Relaxed surfaces of Y8C3N (R-3m)

Miller indices refer to the conventional cell with roughly a = 7.2 Å, c = 18.2 Å. A slab's termination, or an adsorbate's site, needn't be the most stable one. Unless it was free, the lattice is the bulk crystal's, which may come from another functional.

A (0001) slab (6 C, 2 N and 16 Y atoms), relaxed in RPBE:
24
Lattice="7.1181 0 0 -3.559 6.1644 0 0 0 24.0521" pbc="T T F"
Y 0 0 7.588
Y -1.769 3.089 7.629
Y 1.769 3.089 7.629
Y 0 6.152 7.629
C 1.78 1.028 8.913
C 5.338 1.028 8.913
N 0 4.11 8.949
C 3.559 4.109 8.913
Y 0 2.062 10.327
Y 3.559 2.055 10.349
Y -1.773 5.133 10.327
Y 1.773 5.133 10.327
Y 1.786 1.031 13.725
Y 5.332 1.031 13.725
Y 0 4.11 13.703
Y 3.559 4.102 13.725
C 0 2.056 15.139
N 3.559 2.055 15.103
C -1.779 5.137 15.139
C 1.779 5.137 15.139
Y 3.559 0.013 16.423
Y 1.791 3.076 16.423
Y 5.328 3.076 16.423
Y 0 0 16.464

A (0001) slab with N added as an adsorbate (6 C, 3 N and 16 Y atoms), relaxed in RPBE with the first 12 atoms held:
25
Lattice="7.1181 0 0 -3.559 6.1644 0 0 0 24.0521" pbc="T T F"
Y 0 0 6.338
Y -1.769 3.089 6.379
Y 1.769 3.089 6.379
Y 0 6.152 6.379
C 1.78 1.028 7.663
C 5.338 1.028 7.663
N 0 4.11 7.699
C 3.559 4.109 7.663
Y 0 2.062 9.077
Y 3.559 2.055 9.099
Y -1.773 5.133 9.077
Y 1.773 5.133 9.077
Y 1.816 1.048 12.511
Y 5.302 1.048 12.511
Y 0 4.109 12.491
Y 3.559 4.067 12.511
N 3.559 2.055 13.668
C 0 1.996 13.83
C -1.83 5.166 13.83
C 1.83 5.166 13.83
Y 0 -0.001 15.147
Y -1.689 3.134 15.299
Y 1.689 3.134 15.299
Y 0 6.059 15.299
N 0 4.108 16.226
